Relaxed surfaces of Lu2Zr2O7 (C2/m)

Miller indices refer to the conventional cell with roughly a = 6.9 Å, b = 9.4 Å, c = 5.6 Å, beta = 100.3°. A slab's termination, or an adsorbate's site, needn't be the most stable one. Unless it was free, the lattice is the bulk crystal's, which may come from another functional.

A (111) slab (6 Lu, 21 O and 6 Zr atoms), relaxed in r2SCAN:
33
Lattice="5.7667 0 0 1.1192 8.3223 0 0 0 24.7944" pbc="T T F"
O 4.05 1.071 7.75
O 4.361 4.577 7.962
O 1.67 6.19 8.221
Lu 5.333 2.749 8.388
Zr 6.198 7.739 8.417
O 1.604 3.211 8.853
O 0.563 0.724 9.1
Zr 2.806 4.803 9.08
Lu 2.587 1.235 9.477
O 4.813 7.489 9.741
O 3.998 2.893 10.038
O 3.058 5.36 11.124
O 2.435 0.679 11.567
Lu 4.585 6.997 11.827
Zr 4.27 3.527 11.952
O 5.539 5.02 12.254
O 5.481 2.079 12.397
O 6.542 7.461 12.54
Zr 0.925 0.63 12.843
Lu 1.73 5.483 12.967
O 2.76 3.479 13.228
O 3.256 7.12 13.67
O 1.197 1.265 14.756
O 1.502 4.992 15.054
Lu 2.609 2.923 15.317
O 4.632 3.434 15.694
Zr 3.509 7.677 15.715
O 3.591 0.947 15.941
Lu 5.629 1.409 16.406
Zr 5.883 4.741 16.378
O 4.645 6.29 16.573
O 1.954 7.903 16.832
O 1.146 3.086 17.044

A (132) slab (12 Lu, 42 O and 12 Zr atoms), relaxed in r2SCAN with the first 22 atoms held:
66
Lattice="8.3972 0 0 2.8155 10.9247 0 0 0 25.3066" pbc="T T F"
O 4.981 0.242 11.4
O 4.974 2.984 11.544
O 6.747 7.639 11.523
Zr 3.351 1.34 11.603
Lu 6.809 1.631 11.577
O 4.838 10.856 11.708
Lu 8.449 9.157 11.839
Zr 3.509 9.447 11.814
O 8.51 3.148 11.894
O 10.283 7.803 11.872
O 10.276 10.545 12.016
O 4.213 5.636 13.29
O 3.163 2.108 13.413
O 4.206 8.378 13.435
Zr 2.583 6.734 13.493
Lu 6.04 7.024 13.467
O 9.651 5.325 13.598
Lu 4.865 3.626 13.729
Zr 8.322 3.916 13.704
O 6.699 2.272 13.762
O 7.741 8.542 13.784
O 6.692 5.014 13.906
O 6.297 0.121 7.33
O 0.936 0.172 7.804
Zr 7.821 1.392 7.843
O 0.818 2.903 7.795
O 2.733 7.885 7.784
O 6.458 8.19 8.021
Lu 2.682 1.783 8.065
O 4.334 3.065 8.143
Lu 4.347 9.046 8.152
Zr 7.864 9.758 8.198
O 6.367 10.85 8.614
O 8.531 5.862 9.527
O 7.468 2.022 9.617
O 5.602 5.506 9.621
Lu 2.041 7.162 9.593
Zr 6.905 6.946 9.665
O 8.629 8.675 9.678
Zr 4.3 4.038 9.82
Lu 9.159 3.81 9.883
O 2.627 5.1 9.967
O 2.539 2.433 10.065
O 3.863 8.529 10.096
O 0.737 2.823 15.242
O 2.228 7.652 15.211
O 0.649 0.156 15.34
Lu 2.514 1.447 15.423
Zr 7.374 1.218 15.487
O 5.86 7.506 15.629
Zr 7.584 9.235 15.642
O 4.205 3.235 15.689
Lu 4.051 9.019 15.714
O 8.886 10.675 15.686
O 5.958 10.319 15.78
O 8.121 5.331 16.693
Zr 6.624 6.423 17.109
O 7.34 2.191 17.164
Lu 8.991 3.474 17.241
Lu 10.142 7.135 17.154
O 8.031 7.991 17.285
O 2.458 2.353 17.512
Zr 3.852 3.864 17.463
O 2.34 5.084 17.503
O 3.358 8.296 17.523
O 5.376 5.135 17.977

A (110) slab (4 Lu, 14 O and 4 Zr atoms), relaxed in r2SCAN:
22
Lattice="5.5378 0 0 0.5951 5.7359 0 0 0 25.5265" pbc="T T F"
O 2.432 2.126 7.76
O 5.34 5.073 7.906
Lu 0.874 3.347 8.515
Zr 3.717 0.882 8.585
O 5.05 2.043 9.556
O 2.666 0.176 10.068
O 1.422 3.664 10.501
Zr 2.564 4.893 11.557
Lu 5.562 2.337 11.688
O 4.165 3.929 12.382
O 0.947 0.553 12.528
O 3.995 1.209 12.998
O 1.373 3.569 13.144
Lu 5.514 5.161 13.839
Zr 2.974 2.604 13.97
O 4.115 3.833 15.025
O 2.277 1.586 15.458
O 6.025 5.455 15.97
Zr 1.226 0.879 16.942
Lu 4.664 4.151 17.012
O 5.736 2.424 17.62
O 3.106 5.371 17.767

A (021) slab (6 Lu, 21 O and 6 Zr atoms), relaxed in r2SCAN with the first 11 atoms held:
33
Lattice="6.8564 0 0 2.4669 7.1586 0 0 0 24.7366" pbc="T T F"
O 2.027 1.11 11.153
O 6.999 4.102 11.536
Lu 6.856 1.864 11.943
Zr 4.808 4.663 12.013
O 5.455 0.239 12.177
O 2.948 5.081 12.368
O 4.83 2.765 12.559
Zr 7.944 5.5 12.724
Lu 3.428 1.14 12.794
O 5.753 6.06 13.2
O 1.402 1.893 13.584
O 5.289 4.022 7.707
O 3.305 7.097 8.066
Lu 3.545 4.808 8.428
O 3.826 0.815 8.47
O 2 3.199 8.642
Zr 5.733 0.392 8.696
Zr 2.024 1.287 9.141
Lu 6.73 4.079 9.194
O 8.12 5.753 9.274
O 6.625 1.85 9.742
O 4.803 4.997 10.079
O 7.949 5.165 14.658
O 3.66 1.154 14.995
O 4.631 4.41 15.462
Lu 6.022 6.084 15.543
Zr 1.404 1.716 15.595
Zr 4.551 2.612 16.041
O 3.895 6.964 16.094
O 6.458 2.189 16.266
Lu 2.35 5.354 16.308
O 2.59 3.066 16.67
O 7.463 6.141 17.029
